Relaxed structures from a DFT study of these cases:
- an O vacancy with added H near the interface of amorphous Al2O3 on amorphous InGaZnO4
- an O vacancy near the interface of amorphous Al2O3 on amorphous InGaZnO4

They can include metastable forms and reference structures, such as a clean host or a free molecule. Learned potentials proposed many of the starting structures, and made any amorphous part.

A periodic cell (Al52Ga20HIn20O157Zn20, charge +1), relaxed in r2SCAN:
270
Lattice="11 0 0 0 11 0 0 0 25.6374" pbc="T T T"
O 7.609 9.463 0.162
O 0.315 9.94 0.224
Ga 8.323 3.78 0.323
In 2.584 3.962 0.49
Zn 7.014 0.241 0.725
Zn 3.582 0.55 0.709
O 5.75 7.196 0.676
In 9.429 9.073 1.028
Ga 5.708 5.301 1.1
O 8.994 5.344 1.117
In 3.606 7.535 1.092
O 5.849 3.238 1.158
In 10.974 6.151 1.191
O 1.431 7.741 1.17
O 3.854 5.413 1.276
O 3.094 2.222 1.639
O 9.101 2.671 1.597
Zn 0.002 2.909 1.646
O 3.367 9.806 1.586
O 0.418 0.98 1.737
Zn 1.49 9.695 1.876
O 0.96 4.478 2.175
O 5.822 0.295 2.333
O 8.776 10.621 2.391
O 9.656 7.559 2.528
Ga 5.803 2.13 2.57
O 6.396 5.545 2.877
Zn 8.456 5.831 2.98
Ga 10.346 0.31 3.065
O 4.304 7.693 3.098
Ga 2.837 2.039 3.438
Zn 8.859 2.89 3.506
O 0.382 9.744 3.49
In 4.276 9.877 3.5
O 1.044 6.718 3.7
O 7.175 2.086 3.799
O 4.595 2.681 3.889
Zn 4.99 4.697 4.003
Ga 1.336 4.876 3.981
Ga 10.734 7.992 3.978
O 2.883 0.352 4.103
In 7.376 10.931 4.122
O 9.368 4.555 4.263
Zn 2.868 7.12 4.275
In 6.036 7.321 4.306
O 1.614 3.006 4.361
O 6.038 9.387 4.445
O 10.091 1.468 4.463
O 3.201 5.189 4.568
O 7.937 6.886 4.989
Zn 1.597 10.206 5.037
O 2.951 8.843 5.118
O 8.77 10.06 5.447
Ga 5.686 2.42 5.519
O 6.173 4.218 5.535
Zn 0.108 2.971 5.667
O 10.65 8.133 5.776
O 6.557 0.884 5.922
O 0.846 4.921 5.901
In 8.282 4.977 5.972
O 5.048 6.83 6.127
In 2.775 4.061 6.403
In 9.756 0.555 6.464
O 4.111 2.331 6.59
In 8.659 8.242 6.591
Zn 0.277 6.543 6.747
O 0.815 10.76 6.724
In 3.859 8.299 6.938
O 9.688 2.64 6.998
Zn 2.7 0.943 7.13
O 1.465 2.537 7.182
O 4.113 10.407 7.307
Zn 5.642 5.403 7.381
O 9.393 6.304 7.388
O 1.732 7.693 7.607
In 6.328 10.821 7.66
O 7.409 4.44 7.797
O 7.022 8.812 7.788
Ga 0.798 9.304 7.892
O 3.993 4.517 8.034
O 8.417 0.413 8.114
In 8.064 2.551 8.494
O 6.057 1.874 8.63
Ga 4.396 2.72 8.557
O 10.098 9.045 8.61
In 0.233 3.047 8.82
Zn 8.518 5.516 9.028
O 4.175 8.332 9.046
O 3.304 1.179 9.136
Ga 3.852 10.229 9.217
O 5.917 6.119 9.271
O 1.931 9.772 9.347
O 10.93 1.109 9.539
O 9.411 3.797 9.627
Zn 2.247 7.616 9.578
In 6.289 8.154 9.656
O 5.678 10.392 9.799
O 1.715 3.891 9.987
In 9.338 10.905 9.956
Ga 9.98 7.892 10.123
Zn 1.619 0.509 10.152
O 8.31 7.065 10.223
Ga 4.689 5.284 10.34
O 4.551 3.415 10.377
O 0.487 6.923 10.366
Zn 6.09 1.262 10.548
O 8.046 1.479 10.568
O 3.197 6.414 10.76
Ga 2.891 2.988 11.176
O 9.759 9.364 11.287
In 1.25 5.34 11.574
O 2.171 1.4 11.725
In 9.159 2.828 11.692
O 3.373 9.368 11.831
O 5.433 5.929 12.015
Zn 7.517 6.263 11.957
Ga 4.218 7.512 11.975
O 5.886 8.489 11.95
O 10.935 3.704 12.147
O 5.221 1.222 12.241
O 8.121 4.521 12.394
Zn 4.997 10.328 12.391
O 2.854 4.228 12.508
O 10.13 1.121 12.787
Ga 0.952 1.292 13.085
Ga 9.792 8.909 13.078
O 8.294 7.727 13.2
Ga 2.277 9.124 13.323
Zn 4.35 4.891 13.428
O 0.546 8.255 13.407
O 3.253 7.352 13.508
Ga 5.926 2.037 13.693
O 0.643 5.569 13.662
O 7.784 2.189 13.79
Ga 6.687 8.427 13.756
Al 10.993 3.98 13.893
O 1.501 10.754 13.929
O 5.869 3.841 14.018
Al 7.753 4.059 14.058
O 6.248 10.181 14.061
O 0.998 2.612 14.345
Al 0.666 6.961 14.641
O 9.475 9.914 14.561
In 9.298 1.043 14.782
O 9.474 3.868 14.834
O 7.462 5.567 15.046
O 3.096 9.231 15.109
O 5.737 7.603 15.218
O 4.126 5.692 15.344
Al 3.647 7.507 15.322
O 5.314 1.442 15.381
O 10.21 7.215 15.584
Al 1.925 10.43 15.666
Al 6.184 10.92 15.664
Al 5.824 5.673 15.829
O 1.977 6.767 15.763
O 3.061 3.393 15.86
Al 8.658 6.463 16.041
Al 9.819 8.954 16.016
Al 1.383 2.522 16.109
Al 2.482 5.05 16.117
O 7.829 0.276 16.224
O 2.225 0.993 16.317
O 10.52 1.867 16.416
Al 4.585 2.741 16.425
O 0.694 4.259 16.403
O 8.194 8.218 16.363
O 0.44 9.651 16.389
Al 9.833 3.564 16.671
O 5.734 4.084 16.784
O 5.531 9.749 16.797
Al 6.511 8.207 16.923
O 8.069 2.79 17.207
O 8.922 5.131 17.209
O 3.963 7.673 17.289
O 6.632 6.379 17.373
Al 7.276 4.297 17.617
O 2.706 10.151 17.712
Al 7.906 1.14 17.765
Al 4.184 9.317 17.841
O 4.279 1.907 17.942
O 2.59 5.219 17.888
O 1.519 2.522 18.121
Al 0.957 9.561 18.102
Al 2.617 1.033 18.16
Al 2.743 6.888 18.333
O 10.273 3.471 18.533
Al 1.117 4.311 18.482
O 6.488 0.534 18.649
O 1.363 7.929 18.595
O 10.18 9.074 18.613
Al 10.884 1.784 18.732
O 6.747 8.495 18.71
O 9.318 0.81 18.771
O 0.844 0.172 18.878
O 0.098 5.731 18.915
Al 7.194 6.779 19.135
Al 9.439 5.014 19.22
O 7.455 4.704 19.335
Al 10.665 7.418 19.289
O 8.924 6.804 19.36
Al 5.108 1.498 19.477
O 4.556 9.34 19.632
Al 9.478 10.302 19.672
Al 6.386 9.97 19.766
O 3.316 0.861 19.916
O 3.466 6.762 19.95
O 1.855 4.244 20.299
O 5.95 6.375 20.346
O 0.439 1.876 20.526
O 5.975 2.788 20.469
O 7.984 10.165 20.515
Al 0.987 0.164 20.745
Al 4.856 7.756 20.734
Al 6.156 4.613 20.771
O 5.565 0.334 20.881
O 2.059 9.712 20.868
O 9.751 4.665 20.96
Al 2.961 5.443 20.997
O 0.067 7.457 21.037
Al 3.763 10.444 20.961
O 10.425 10.386 21.121
Al 1.337 3.008 21.447
O 6.199 8.752 21.484
O 4.384 4.572 21.637
Al 1.691 8.106 21.707
Al 6.591 1.637 21.814
Al 0.093 5.687 21.755
O 3.619 8.242 22.006
O 1.848 6.264 22.104
Al 7.577 9.611 22.134
O 8.254 2.332 22.25
O 7.191 4.868 22.313
Al 8.843 4.142 22.377
O 2.707 2.433 22.487
O 1.047 0.363 22.588
O 0.493 3.981 22.629
O 3.883 10.912 22.777
Al 4.151 3.357 22.909
Al 10.575 10.325 22.892
O 6.996 0.102 23.007
O 9.036 9.094 23.011
O 5.614 2.378 23.133
O 9.887 5.998 23.087
Al 2.502 0.853 23.328
O 0.589 8.698 23.291
Al 9.983 7.671 23.489
O 5.07 6.493 23.633
Al 4.156 7.944 23.629
Al 6.577 5.744 23.719
Al 5.37 10.84 23.754
Al 8.699 1.745 23.881
O 9.999 0.563 24.191
O 9.321 3.57 24.173
H 7.506 7.158 24.219
O 5.388 9.128 24.244
Al 0.112 3.98 24.319
O 4.08 3.486 24.675
O 2.837 8.105 24.754
O 2.181 0.577 24.993
Al 5.706 2.608 25.032
O 6.756 4.68 25.128
Al 1.093 8.416 25.103
O 5.217 0.801 25.245
O 7.509 1.974 25.186
O 1.017 5.182 25.213
O 10.321 7.664 25.248
Al 6.556 8.222 25.201
O 0.582 2.61 25.334
Al 0.472 0.782 25.517

A periodic cell (Al52Ga20HIn20O157Zn20, charge +1), relaxed in r2SCAN:
270
Lattice="11 0 0 0 11 0 0 0 25.6374" pbc="T T T"
O 7.623 9.469 0.134
O 0.316 9.95 0.238
Ga 8.342 3.793 0.341
In 2.604 3.968 0.496
Zn 3.598 0.537 0.725
O 5.761 7.21 0.699
Zn 7.118 0.244 0.807
In 9.454 9.041 0.935
Ga 5.723 5.309 1.115
O 9.021 5.36 1.114
In 10.986 6.163 1.099
In 3.611 7.536 1.097
O 5.875 3.24 1.177
O 1.429 7.751 1.156
O 3.869 5.417 1.3
O 3.111 2.217 1.641
O 9.123 2.686 1.61
Zn 0.022 2.936 1.636
O 3.365 9.803 1.606
O 0.422 1.007 1.734
Zn 1.488 9.684 1.881
O 0.976 4.513 2.14
O 8.755 10.633 2.333
O 5.83 0.293 2.351
O 9.67 7.576 2.48
Ga 5.796 2.128 2.581
O 6.416 5.55 2.886
Ga 10.322 0.32 3.03
Zn 8.484 5.849 2.973
O 4.308 7.696 3.106
Ga 2.834 2.041 3.437
Zn 8.859 2.898 3.515
O 0.365 9.762 3.478
In 4.273 9.88 3.519
O 1.053 6.734 3.706
O 7.175 2.093 3.806
O 4.591 2.688 3.896
Ga 10.732 8 3.947
Zn 4.994 4.704 3.998
Ga 1.336 4.891 3.957
O 2.886 0.364 4.127
In 7.372 10.936 4.127
O 1.584 3.016 4.316
O 9.377 4.564 4.264
Zn 2.874 7.123 4.283
In 6.044 7.326 4.303
O 10.076 1.46 4.451
O 6.038 9.39 4.463
O 3.202 5.187 4.564
O 7.95 6.899 4.979
Zn 1.578 10.207 5.023
O 2.944 8.852 5.12
O 8.768 10.07 5.444
Ga 5.688 2.43 5.522
O 6.173 4.229 5.54
Zn 0.103 2.98 5.643
O 10.645 8.138 5.749
O 6.555 0.893 5.927
O 0.849 4.925 5.888
In 8.282 4.991 5.967
O 5.048 6.831 6.124
In 2.775 4.074 6.399
In 9.755 0.563 6.463
O 4.112 2.345 6.59
In 8.665 8.255 6.59
Zn 0.276 6.55 6.72
O 0.811 10.763 6.717
In 3.859 8.3 6.935
O 9.692 2.649 6.995
Zn 2.709 0.941 7.101
O 1.468 2.538 7.155
O 4.119 10.405 7.303
Zn 5.639 5.402 7.38
O 9.396 6.312 7.381
O 1.731 7.691 7.593
In 6.326 10.83 7.664
O 7.416 4.448 7.798
O 7.022 8.82 7.786
Ga 0.795 9.303 7.878
O 3.983 4.523 8.044
O 8.412 0.426 8.116
In 8.061 2.564 8.502
O 6.048 1.887 8.636
Ga 4.381 2.72 8.561
O 10.089 9.043 8.582
In 0.228 3.044 8.785
Zn 8.532 5.521 9.024
O 4.169 8.329 9.046
O 3.295 1.174 9.113
Ga 3.846 10.225 9.212
O 5.903 6.117 9.269
O 1.925 9.764 9.336
O 10.92 1.11 9.512
O 9.43 3.812 9.634
Zn 2.227 7.599 9.568
In 6.283 8.151 9.646
O 5.67 10.398 9.807
O 1.686 3.872 9.995
In 9.322 10.932 9.967
Zn 1.612 0.515 10.109
Ga 9.966 7.896 10.096
O 8.294 7.069 10.216
Ga 4.662 5.283 10.324
O 0.459 6.905 10.339
O 4.519 3.414 10.387
Zn 6.084 1.279 10.553
O 8.038 1.519 10.564
O 3.171 6.404 10.757
Ga 2.864 2.983 11.198
O 9.732 9.366 11.258
In 1.18 5.302 11.563
O 2.164 1.37 11.702
In 9.18 2.85 11.702
O 3.363 9.364 11.817
O 5.41 5.928 12.009
Zn 7.505 6.272 11.95
Ga 4.197 7.51 11.959
O 5.871 8.487 11.951
O 5.188 1.226 12.234
O 10.967 3.627 12.247
O 8.107 4.531 12.386
Zn 4.987 10.33 12.366
O 2.812 4.218 12.537
O 10.083 1.056 12.742
Ga 0.906 1.247 13.024
Ga 9.771 8.944 13.052
O 8.279 7.749 13.204
Ga 2.272 9.13 13.312
Zn 4.325 4.9 13.415
O 0.527 8.284 13.369
O 3.245 7.362 13.504
O 0.556 5.6 13.586
Ga 5.884 2.042 13.689
O 7.738 2.175 13.749
Ga 6.662 8.434 13.749
O 1.483 10.736 13.925
O 5.843 3.852 14.027
Al 0.07 3.972 14.039
Al 7.733 4.043 14.039
O 6.224 10.184 14.07
O 0.973 2.47 14.346
O 9.468 9.954 14.543
Al 0.641 6.975 14.576
In 9.286 1.098 14.761
O 9.428 3.759 14.816
O 7.465 5.552 15.049
O 3.08 9.23 15.122
O 5.739 7.594 15.228
Al 3.61 7.503 15.321
O 5.296 1.451 15.389
O 4.093 5.697 15.358
O 10.193 7.236 15.528
O 1.934 6.778 15.718
Al 1.895 10.42 15.661
Al 6.175 10.932 15.669
Al 5.806 5.674 15.804
O 3.054 3.405 15.879
O 0.643 4.269 16.005
Al 8.654 6.49 16.012
Al 9.815 8.966 15.96
Al 1.408 2.509 16.087
Al 2.396 5.052 16.084
O 7.821 0.335 16.216
O 2.231 0.969 16.336
Al 4.583 2.754 16.437
O 8.204 8.242 16.366
O 0.413 9.64 16.421
O 10.544 1.892 16.525
Al 9.853 3.616 16.637
O 5.734 4.096 16.788
O 5.531 9.744 16.807
Al 6.524 8.213 16.925
O 8.107 2.85 17.239
O 8.978 5.185 17.19
O 3.909 7.659 17.294
O 6.653 6.377 17.368
Al 7.292 4.362 17.59
Al 7.898 1.19 17.763
Al 4.175 9.303 17.84
O 2.686 10.117 17.752
O 2.356 5.253 17.866
O 4.278 1.913 17.956
O 1.552 2.584 18.069
Al 0.931 9.553 18.139
Al 2.612 1.032 18.163
Al 2.703 6.886 18.357
O 10.394 3.613 18.489
O 6.492 0.558 18.649
Al 10.889 1.814 18.595
O 1.289 7.887 18.666
O 6.764 8.491 18.717
O 10.191 9.116 18.743
O 0.847 0.214 18.831
O 9.311 0.884 18.776
Al 1.196 4.256 18.796
Al 7.216 6.776 19.136
O 7.466 4.735 19.318
Al 9.422 4.984 19.303
O 8.969 6.78 19.346
Al 5.116 1.524 19.49
Al 10.637 7.483 19.474
O 0.213 5.694 19.564
O 4.564 9.343 19.631
Al 9.478 10.4 19.707
Al 6.391 9.982 19.773
O 3.286 0.878 19.932
O 3.534 6.715 19.908
O 0.492 1.958 20.434
O 2.119 4.102 20.357
O 5.998 6.39 20.374
O 5.987 2.806 20.494
O 7.982 10.209 20.524
Al 1.017 0.24 20.701
Al 4.881 7.764 20.727
Al 6.181 4.628 20.811
O 5.553 0.351 20.876
O 2.051 9.738 20.855
O 9.617 4.516 20.989
Al 3.026 5.461 21.037
Al 3.769 10.461 20.96
O 10.438 10.524 21.13
O 10.887 7.627 21.264
Al 1.429 2.932 21.498
O 6.215 8.772 21.477
Al 0.049 5.612 21.587
O 4.444 4.62 21.712
Al 1.686 8.17 21.749
Al 6.603 1.635 21.843
O 1.784 6.309 21.958
O 3.62 8.217 21.994
Al 7.604 9.623 22.143
O 8.241 2.332 22.308
O 7.169 4.878 22.366
O 1.082 0.493 22.543
Al 8.812 4.162 22.47
O 2.79 2.434 22.555
O 0.546 3.979 22.572
O 3.899 10.882 22.784
Al 10.618 10.4 22.885
O 6.994 0.094 23.01
Al 4.21 3.384 22.959
O 9.891 5.939 23.013
O 9.093 9.129 22.976
O 5.637 2.365 23.169
Al 10.116 7.673 23.22
O 0.696 8.832 23.281
Al 2.545 0.849 23.352
Al 4.162 7.961 23.632
O 5.056 6.502 23.675
Al 6.569 5.769 23.762
Al 5.386 10.84 23.779
Al 8.723 1.753 23.916
O 10.039 0.587 24.205
O 9.357 3.568 24.205
H 7.497 7.175 24.219
Al 0.16 3.992 24.27
O 5.391 9.129 24.252
O 4.132 3.511 24.717
O 2.846 8.106 24.755
O 2.19 0.538 25.001
Al 5.726 2.582 25.069
O 10.386 7.657 25.093
Al 1.102 8.442 25.082
O 7.533 1.964 25.221
O 6.788 4.704 25.162
O 1.073 5.187 25.163
Al 6.558 8.226 25.208
O 5.222 0.796 25.265
O 0.632 2.627 25.315
Al 0.493 0.799 25.528

A periodic cell (Al52Ga20HIn20O157Zn20, charge +3), relaxed in r2SCAN:
270
Lattice="11 0 0 0 11 0 0 0 25.6374" pbc="T T T"
O 7.526 9.235 0.116
O 0.189 9.924 0.18
O 5.499 7.222 0.55
In 2.494 3.917 0.602
Zn 3.593 0.558 0.783
Ga 8.204 3.444 0.805
In 9.377 8.954 0.918
Ga 5.607 5.395 1.046
In 10.848 6.073 1.016
O 8.819 5.135 1.103
In 3.462 7.557 1.137
O 1.328 7.718 1.1
Zn 6.824 10.764 1.054
O 6.182 3.275 1.314
O 3.77 5.388 1.317
O 3.266 9.834 1.684
O 0.429 0.873 1.75
O 3.14 2.192 1.758
Zn 1.378 9.746 1.85
O 9.228 2.408 1.895
Zn 0.104 2.817 1.853
O 0.887 4.529 2.114
O 8.603 10.489 2.324
O 9.627 7.42 2.402
O 5.664 0.246 2.517
Ga 5.756 2.09 2.648
O 6.324 5.632 2.821
Ga 10.157 0.283 2.976
Zn 8.37 5.792 2.974
O 4.247 7.699 3.121
O 0.227 9.698 3.428
Ga 2.807 2.014 3.554
In 4.134 9.865 3.635
O 1.051 6.703 3.692
Zn 8.864 2.813 3.784
O 7.14 2.031 3.858
O 4.569 2.692 3.943
Ga 10.68 7.908 3.89
Zn 4.964 4.716 3.977
Ga 1.275 4.87 3.962
O 1.36 2.96 4.134
O 9.333 4.577 4.256
Zn 2.856 7.067 4.335
In 5.991 7.339 4.331
In 7.288 10.902 4.276
O 2.81 0.387 4.358
O 10.022 1.318 4.493
O 3.149 5.104 4.564
O 5.916 9.389 4.585
O 7.901 6.909 4.976
Zn 1.4 10.11 5.009
O 2.841 8.816 5.145
O 6.181 4.27 5.499
O 8.706 10.037 5.52
Ga 5.703 2.471 5.565
Zn 0.153 2.905 5.683
O 10.607 8.09 5.688
O 0.842 4.899 5.903
O 6.566 0.945 6.029
In 8.277 5.024 5.976
O 4.946 6.789 6.11
In 9.748 0.503 6.532
In 2.782 4.159 6.497
O 4.126 2.418 6.613
In 8.663 8.234 6.626
Zn 0.27 6.553 6.713
O 0.779 10.732 6.736
In 3.837 8.31 6.945
Zn 2.771 0.922 6.999
O 9.719 2.611 6.997
O 1.517 2.53 7.133
O 4.134 10.397 7.308
Zn 5.649 5.416 7.379
O 9.388 6.301 7.386
O 1.717 7.681 7.601
In 6.332 10.82 7.726
O 7.409 4.424 7.782
O 6.997 8.803 7.798
Ga 0.795 9.297 7.917
O 4.008 4.552 8.129
O 8.412 0.408 8.186
In 8.067 2.551 8.501
Ga 4.379 2.702 8.582
O 10.077 9.009 8.562
O 6.051 1.887 8.661
In 0.241 3.039 8.764
Zn 8.507 5.513 9.025
O 3.296 1.164 9.08
O 4.171 8.324 9.052
Ga 3.843 10.223 9.228
O 5.935 6.113 9.26
O 1.927 9.755 9.357
O 10.912 1.115 9.501
O 9.444 3.818 9.614
Zn 2.23 7.603 9.578
In 6.288 8.145 9.655
O 5.655 10.403 9.859
O 1.714 3.866 9.965
Zn 1.619 0.543 10.055
Ga 9.964 7.888 10.083
In 9.319 10.971 10.06
O 8.297 7.06 10.221
Ga 4.652 5.269 10.261
O 0.463 6.906 10.332
O 4.536 3.394 10.41
Zn 6.074 1.337 10.573
O 8.029 1.562 10.591
O 3.177 6.388 10.752
Ga 2.872 2.982 11.199
O 9.729 9.349 11.259
In 1.204 5.306 11.527
O 2.197 1.353 11.668
In 9.22 2.892 11.665
O 3.416 9.345 11.785
Zn 7.507 6.263 11.93
Ga 4.226 7.487 11.944
O 5.42 5.911 11.978
O 5.915 8.462 11.952
O 0.036 3.591 12.215
O 5.199 1.225 12.259
Zn 5.049 10.321 12.294
O 8.149 4.545 12.394
O 2.809 4.204 12.55
O 10.102 1.047 12.681
Ga 0.925 1.244 12.964
Ga 9.814 8.921 13.046
O 8.326 7.719 13.241
O 0.584 8.287 13.331
Ga 2.324 9.132 13.272
Zn 4.361 4.867 13.366
O 3.275 7.385 13.501
O 0.572 5.598 13.55
Ga 5.913 2.049 13.69
Ga 6.707 8.435 13.729
O 7.764 2.175 13.76
O 1.527 10.733 13.872
O 5.881 3.865 14.041
Al 0.144 3.954 13.996
Al 7.789 4.025 14.035
O 6.27 10.173 14.069
O 0.994 2.422 14.332
Al 0.711 6.975 14.528
O 9.54 9.97 14.524
In 9.336 1.11 14.712
O 9.505 3.738 14.777
O 7.523 5.508 15.091
O 5.79 7.583 15.231
O 3.113 9.233 15.16
O 4.123 5.699 15.343
Al 3.623 7.496 15.309
O 5.351 1.452 15.398
O 10.273 7.276 15.482
Al 1.901 10.433 15.589
Al 6.233 10.937 15.649
O 1.968 6.768 15.709
Al 5.832 5.661 15.764
O 3.106 3.396 15.861
Al 8.755 6.508 15.934
Al 9.878 8.986 15.941
O 0.718 4.256 15.968
Al 1.475 2.495 16.059
Al 2.446 5.049 16.075
O 7.881 0.333 16.204
O 2.268 0.938 16.341
O 8.27 8.239 16.346
Al 4.642 2.768 16.419
O 0.474 9.656 16.428
O 10.628 1.894 16.547
Al 9.966 3.643 16.589
O 5.79 4.105 16.784
O 5.598 9.761 16.834
Al 6.581 8.2 16.868
O 8.212 2.898 17.126
O 9.109 5.231 17.131
O 3.954 7.635 17.335
Al 7.412 4.426 17.437
O 6.717 6.375 17.369
Al 7.985 1.267 17.692
Al 4.208 9.286 17.8
O 4.302 1.932 17.935
O 2.427 5.252 17.868
O 2.755 10.138 17.873
Al 2.658 1.032 18.149
O 1.638 2.585 18.086
Al 0.991 9.568 18.142
Al 2.767 6.861 18.421
Al 10.942 1.83 18.545
O 10.499 3.637 18.459
O 6.547 0.71 18.611
O 1.362 7.899 18.705
O 6.836 8.525 18.678
O 10.237 9.123 18.727
O 9.339 0.916 18.77
Al 1.333 4.242 18.84
O 0.864 0.223 18.86
Al 7.307 6.83 19.066
O 7.63 4.652 19.198
Al 9.537 4.964 19.265
O 9.044 6.754 19.315
Al 10.69 7.49 19.444
Al 5.094 1.598 19.477
Al 6.454 10.133 19.516
O 0.323 5.684 19.611
O 4.69 9.334 19.65
Al 9.499 10.41 19.673
O 3.338 0.919 19.932
O 3.603 6.683 20.001
O 6.083 6.336 20.307
O 0.57 2.016 20.433
O 2.355 4.152 20.422
O 7.953 10.15 20.443
O 5.872 2.894 20.529
Al 6.523 4.576 20.574
Al 0.999 0.279 20.719
Al 4.936 7.75 20.695
O 5.583 0.353 20.843
O 2.093 9.771 20.893
Al 3.802 10.484 20.886
O 9.676 4.487 20.959
O 10.405 10.577 21.131
O 10.868 7.688 21.217
Al 3.082 5.547 21.269
Al 1.516 2.99 21.474
Al 0.075 5.633 21.569
Al 1.594 8.209 21.725
O 6.346 8.552 21.699
Al 6.609 1.666 21.832
O 1.76 6.417 21.997
O 3.743 8.223 22.03
Al 7.652 9.706 22.111
O 8.197 2.362 22.241
O 7.149 4.777 22.229
O 2.817 2.37 22.526
Al 8.864 4.302 22.473
O 4.418 4.93 22.459
H 6.413 7.862 22.517
O 1.063 0.481 22.561
O 0.724 4.084 22.557
O 9.82 5.986 22.892
Al 10.572 10.435 22.901
O 3.856 10.783 22.882
O 7.03 0.134 22.96
O 9.082 9.176 22.971
O 5.505 2.132 23.214
Al 4.131 3.289 23.172
Al 10.058 7.692 23.178
O 0.638 8.848 23.26
Al 2.487 0.858 23.398
Al 6.042 5.472 23.4
O 6.486 7.118 23.642
Al 3.832 9.008 23.576
Al 5.502 0.186 23.86
Al 8.799 1.921 23.854
O 9.514 3.583 24.002
O 10.021 0.651 24.187
Al 0.23 3.935 24.244
O 5.322 9.444 24.355
O 2.77 8.344 24.742
O 3.967 3.171 24.895
O 6.108 4.617 24.918
O 2.18 0.478 25.036
O 10.3 7.602 25.042
Al 6.341 8.175 25.037
O 7.601 2.241 25.126
O 1.05 5.181 25.145
Al 1 8.438 25.072
Al 5.782 2.72 25.199
O 0.659 2.6 25.365
Al 0.447 0.777 25.536
O 5.392 0.877 25.494
